Relaxed surfaces of HfB2 (P6/mmm)

Miller indices refer to the conventional cell with roughly a = 3.1 Å, c = 3.5 Å. A slab's termination, or an adsorbate's site, needn't be the most stable one. Unless it was free, the lattice is the bulk crystal's, which may come from another functional.

A (10-11) slab (8 B and 4 Hf atoms), relaxed in RPBE:
12
Lattice="3.1626 0 0 1.5813 4.4506 0 0 0 22.1961" pbc="T T F"
B 1.581 0.954 7.609
Hf 3.163 2.787 7.858
B 3.163 0.324 8.126
B 1.581 3.607 9.634
Hf 1.581 1.091 10.047
B 3.163 3.023 10.342
B 3.163 1.902 11.854
Hf 1.581 3.833 12.149
B 1.581 1.318 12.562
B 1.581 0.15 14.07
Hf 3.163 2.138 14.339
B 1.581 3.971 14.587

A (10-11) slab with H added as an adsorbate (24 B, 1 H and 12 Hf atoms), relaxed in RPBE with the first 18 atoms held:
37
Lattice="4.7438 4.4506 0 -4.7438 4.4506 0 0 0 22.1961" pbc="T T F"
B -3.163 5.404 6.359
B 0 5.404 6.359
B 3.163 5.404 6.359
Hf 0 2.787 6.608
Hf -1.581 7.237 6.608
Hf 1.581 7.237 6.608
B 0 0.324 6.876
B -1.581 4.775 6.876
B 1.581 4.775 6.876
B -1.581 3.607 8.384
B 1.581 3.607 8.384
B 0 8.057 8.384
Hf -3.163 5.542 8.797
Hf 0 5.542 8.797
Hf 3.163 5.542 8.797
B -3.163 3.023 9.092
B 0 3.023 9.092
B 3.163 3.023 9.092
B 0.001 1.902 10.601
B -1.581 6.357 10.596
B 1.58 6.352 10.601
Hf -1.581 3.825 10.917
Hf 1.585 3.836 10.896
Hf -0.003 8.286 10.896
B -3.155 5.774 11.305
B -0.008 5.774 11.305
B 3.163 5.768 11.309
B -3.178 4.642 12.815
B 0.016 4.642 12.815
B 3.163 4.631 12.829
Hf 0.031 2.134 13.051
Hf -1.581 6.621 13.077
Hf 1.55 6.584 13.051
B 1.576 4.011 13.35
B -1.581 4.08 13.349
B 0.005 8.461 13.35
H -1.581 3.242 14.322
